Relaxed crystal structures

AgMg2AlTe4 (I-42m), relaxed in HSEsol:
{"group": "I-42m", "cell": {"a": 6.37, "c": 12.389}, "sites": [["Ag", "2a", 0, 0, 0], ["Mg", "4d", 0, 0.5, 0.25], ["Al", "2b", 0, 0, 0.5], ["Te", "8i", 0.2381, 0.2381, 0.3798]]}

Ag8Mg16InAl7Te32 (I-42m), relaxed in HSEsol:
{"group": "I-42m", "cell": {"a": 12.78, "c": 24.793}, "sites": [["Ag", "4d", 0, 0.5, 0.25], ["Ag", "4e", 0, 0, 0.2498], ["Ag", "8i", 0.2475, 0.2475, 0.4996], ["Mg", "16j", 0.0002, 0.2525, 0.1262], ["Mg", "16j", 0.0007, 0.2496, 0.375], ["In", "2a", 0, 0, 0], ["Al", "2b", 0, 0, 0.5], ["Al", "4c", 0, 0.5, 0], ["Al", "8i", 0.2493, 0.2493, 0.7503], ["Te", "8i", 0.1181, 0.1181, 0.5604], ["Te", "8i", 0.126, 0.126, 0.0634], ["Te", "8i", 0.1312, 0.1312, 0.3097], ["Te", "8i", 0.1308, 0.1308, 0.8105], ["Te", "16j", 0.1189, 0.3811, 0.4399], ["Te", "16j", 0.1295, 0.3676, 0.6906]]}

Ag8Mg16Al7AsTe32 (I-42m), relaxed in HSEsol:
{"group": "I-42m", "cell": {"a": 12.784, "c": 24.764}, "sites": [["Ag", "4d", 0, 0.5, 0.25], ["Ag", "4e", 0, 0, 0.2497], ["Ag", "8i", 0.2472, 0.2472, 0.0006], ["Mg", "16j", 0.0002, 0.25, 0.125], ["Mg", "16j", 0.0002, 0.2517, 0.626], ["Al", "2a", 0, 0, 0], ["Al", "4c", 0, 0.5, 0], ["Al", "8i", 0.2497, 0.2497, 0.7499], ["As", "2b", 0, 0, 0.5], ["Te", "8i", 0.1183, 0.1183, 0.9396], ["Te", "8i", 0.1261, 0.1261, 0.4374], ["Te", "8i", 0.1313, 0.1313, 0.19], ["Te", "8i", 0.1307, 0.1307, 0.69], ["Te", "16j", 0.1189, 0.3811, 0.0601], ["Te", "16j", 0.1301, 0.3685, 0.8097]]}

RbAg7Mg16Al8Te32 (I-42m), relaxed in HSEsol:
{"group": "I-42m", "cell": {"a": 12.903, "c": 24.618}, "sites": [["Rb", "2a", 0, 0, 0], ["Ag", "2b", 0, 0, 0.5], ["Ag", "4c", 0, 0.5, 0], ["Ag", "8i", 0.2485, 0.2485, 0.2501], ["Mg", "16j", 0.0015, 0.2488, 0.6256], ["Mg", "16j", 0.0015, 0.2571, 0.127], ["Al", "4d", 0, 0.5, 0.25], ["Al", "4e", 0, 0, 0.2489], ["Al", "8i", 0.2424, 0.2424, 0.4982], ["Te", "8i", 0.1186, 0.1186, 0.1885], ["Te", "8i", 0.1192, 0.1192, 0.6917], ["Te", "8i", 0.1248, 0.1248, 0.4384], ["Te", "8i", 0.1531, 0.1531, 0.9278], ["Te", "16j", 0.1159, 0.3794, 0.3092], ["Te", "16j", 0.1307, 0.3668, 0.5591]]}

LiAg7Mg16Al8Te32 (I-42m), relaxed in HSEsol:
{"group": "I-42m", "cell": {"a": 12.762, "c": 24.684}, "sites": [["Li", "2a", 0, 0, 0], ["Ag", "2b", 0, 0, 0.5], ["Ag", "4c", 0, 0.5, 0], ["Ag", "8i", 0.2499, 0.2499, 0.2499], ["Mg", "16j", 0.0002, 0.2504, 0.375], ["Mg", "16j", 0.0006, 0.2496, 0.8754], ["Al", "4d", 0, 0.5, 0.25], ["Al", "4e", 0, 0, 0.2501], ["Al", "8i", 0.2499, 0.2499, 0.5], ["Te", "8i", 0.1189, 0.1189, 0.1898], ["Te", "8i", 0.119, 0.119, 0.6898], ["Te", "8i", 0.1301, 0.1301, 0.9411], ["Te", "8i", 0.1309, 0.1309, 0.4399], ["Te", "16j", 0.1188, 0.3805, 0.8101], ["Te", "16j", 0.1309, 0.3691, 0.0601]]}

Ag8Mg15Al8GeTe32 (I-4), relaxed in r2SCAN:
{"group": "I-4", "cell": {"a": 12.876, "c": 25.014}, "sites": [["Ag", "8g", 0.0007, 0.2503, 0.1254], ["Ag", "8g", 0.0018, 0.2485, 0.6238], ["Mg", "2a", 0, 0, 0], ["Mg", "2b", 0, 0, 0.5], ["Mg", "2c", 0, 0.5, 0.25], ["Mg", "4e", 0, 0, 0.25], ["Mg", "4f", 0, 0.5, 0.0001], ["Mg", "8g", 0.249, 0.7492, 0.2502], ["Mg", "8g", 0.2497, 0.75, 0.9999], ["Al", "8g", 0, 0.2502, 0.3751], ["Al", "8g", 0.001, 0.2483, 0.8758], ["Ge", "2d", 0, 0.5, 0.75], ["Te", "8g", 0.118, 0.1319, 0.4357], ["Te", "8g", 0.1181, 0.369, 0.3147], ["Te", "8g", 0.1177, 0.632, 0.9354], ["Te", "8g", 0.1183, 0.8684, 0.3148], ["Te", "8g", 0.118, 0.8683, 0.8146], ["Te", "8g", 0.1187, 0.6315, 0.4354], ["Te", "8g", 0.1196, 0.1298, 0.9358], ["Te", "8g", 0.1234, 0.3652, 0.8173]]}

Ag8Mg15Al8SnTe32 (I-4), relaxed in r2SCAN:
{"group": "I-4", "cell": {"a": 12.902, "c": 25.067}, "sites": [["Ag", "8g", 0.0015, 0.2506, 0.1256], ["Ag", "8g", 0.0032, 0.2466, 0.6224], ["Mg", "2a", 0, 0, 0], ["Mg", "2b", 0, 0, 0.5], ["Mg", "2c", 0, 0.5, 0.25], ["Mg", "4e", 0, 0, 0.2502], ["Mg", "4f", 0, 0.5, 0.5001], ["Mg", "8g", 0.2468, 0.7469, 0.2505], ["Mg", "8g", 0.2491, 0.7497, 0.9997], ["Al", "8g", 0.0002, 0.7494, 0.3754], ["Al", "8g", 0.0026, 0.2457, 0.8766], ["Sn", "2d", 0, 0.5, 0.75], ["Te", "8g", 0.1171, 0.1327, 0.4363], ["Te", "8g", 0.1169, 0.37, 0.3151], ["Te", "8g", 0.1166, 0.6328, 0.9351], ["Te", "8g", 0.1174, 0.8682, 0.8146], ["Te", "8g", 0.118, 0.8681, 0.315], ["Te", "8g", 0.1188, 0.6315, 0.4357], ["Te", "8g", 0.1208, 0.1276, 0.9364], ["Te", "8g", 0.1311, 0.3585, 0.8207]]}

Ag8Mg16Al7SbTe32 (I-42m), relaxed in HSEsol:
{"group": "I-42m", "cell": {"a": 12.804, "c": 24.841}, "sites": [["Ag", "4d", 0, 0.5, 0.25], ["Ag", "4e", 0, 0, 0.25], ["Ag", "8i", 0.245, 0.245, 0.0017], ["Mg", "16j", 0.0006, 0.2494, 0.1249], ["Mg", "16j", 0.0007, 0.2546, 0.3726], ["Al", "2a", 0, 0, 0], ["Al", "4c", 0, 0.5, 0], ["Al", "8i", 0.2491, 0.2491, 0.7495], ["Sb", "2b", 0, 0, 0.5], ["Te", "8i", 0.1177, 0.1177, 0.9396], ["Te", "8i", 0.1313, 0.1313, 0.1903], ["Te", "8i", 0.1305, 0.1305, 0.6894], ["Te", "8i", 0.1335, 0.1335, 0.4337], ["Te", "16j", 0.1185, 0.3813, 0.5603], ["Te", "16j", 0.1283, 0.3668, 0.8088]]}

Ag8Mg16GaAl7Te32 (I-42m), relaxed in HSEsol:
{"group": "I-42m", "cell": {"a": 12.757, "c": 24.733}, "sites": [["Ag", "4d", 0, 0.5, 0.25], ["Ag", "4e", 0, 0, 0.25], ["Ag", "8i", 0.2497, 0.2497, 0.0001], ["Mg", "16j", 0.0001, 0.25, 0.625], ["Mg", "16j", 0.0003, 0.25, 0.875], ["Ga", "2a", 0, 0, 0], ["Al", "2b", 0, 0, 0.5], ["Al", "4c", 0, 0.5, 0], ["Al", "8i", 0.2499, 0.2499, 0.2499], ["Te", "8i", 0.119, 0.119, 0.0602], ["Te", "8i", 0.1191, 0.1191, 0.56], ["Te", "8i", 0.131, 0.131, 0.3101], ["Te", "8i", 0.131, 0.131, 0.8099], ["Te", "16j", 0.119, 0.3809, 0.44], ["Te", "16j", 0.1309, 0.3689, 0.1899]]}

Ag7CuMg16Al8Te32 (I-42m), relaxed in HSEsol:
{"group": "I-42m", "cell": {"a": 12.711, "c": 24.76}, "sites": [["Ag", "2a", 0, 0, 0], ["Ag", "4c", 0, 0.5, 0], ["Ag", "8i", 0.2495, 0.2495, 0.25], ["Cu", "2b", 0, 0, 0.5], ["Mg", "16j", 0.0004, 0.2503, 0.8753], ["Mg", "16j", 0.0008, 0.2476, 0.3756], ["Al", "4d", 0, 0.5, 0.25], ["Al", "4e", 0, 0, 0.2496], ["Al", "8i", 0.2469, 0.2469, 0.5003], ["Te", "8i", 0.119, 0.119, 0.1894], ["Te", "8i", 0.1191, 0.1191, 0.6903], ["Te", "8i", 0.1238, 0.1238, 0.4433], ["Te", "8i", 0.1331, 0.1331, 0.9405], ["Te", "16j", 0.1186, 0.3802, 0.3103], ["Te", "16j", 0.1301, 0.3686, 0.5603]]}

KAg7Mg16Al8Te32 (I-42m), relaxed in HSEsol:
{"group": "I-42m", "cell": {"a": 12.88, "c": 24.633}, "sites": [["K", "2a", 0, 0, 0], ["Ag", "2b", 0, 0, 0.5], ["Ag", "4c", 0, 0.5, 0], ["Ag", "8i", 0.2487, 0.2487, 0.25], ["Mg", "16j", 0.0012, 0.249, 0.6256], ["Mg", "16j", 0.001, 0.256, 0.1266], ["Al", "4d", 0, 0.5, 0.25], ["Al", "4e", 0, 0, 0.2489], ["Al", "8i", 0.2433, 0.2433, 0.4986], ["Te", "8i", 0.1186, 0.1186, 0.1886], ["Te", "8i", 0.1191, 0.1191, 0.6915], ["Te", "8i", 0.1258, 0.1258, 0.4386], ["Te", "8i", 0.149, 0.149, 0.9306], ["Te", "16j", 0.1165, 0.3797, 0.3093], ["Te", "16j", 0.1305, 0.3671, 0.5593]]}

NaAg7Mg16Al8Te32 (I-42m), relaxed in HSEsol:
{"group": "I-42m", "cell": {"a": 12.819, "c": 24.669}, "sites": [["Na", "2a", 0, 0, 0], ["Ag", "2b", 0, 0, 0.5], ["Ag", "4c", 0, 0.5, 0], ["Ag", "8i", 0.2492, 0.2492, 0.2498], ["Mg", "16j", 0.0001, 0.2529, 0.1255], ["Mg", "16j", 0.0005, 0.2495, 0.6255], ["Al", "4d", 0, 0.5, 0.25], ["Al", "4e", 0, 0, 0.2492], ["Al", "8i", 0.2462, 0.2462, 0.4995], ["Te", "8i", 0.1188, 0.1188, 0.189], ["Te", "8i", 0.1189, 0.1189, 0.6908], ["Te", "8i", 0.1283, 0.1283, 0.4392], ["Te", "8i", 0.1393, 0.1393, 0.9365], ["Te", "16j", 0.118, 0.3804, 0.3096], ["Te", "16j", 0.1305, 0.3679, 0.5598]]}
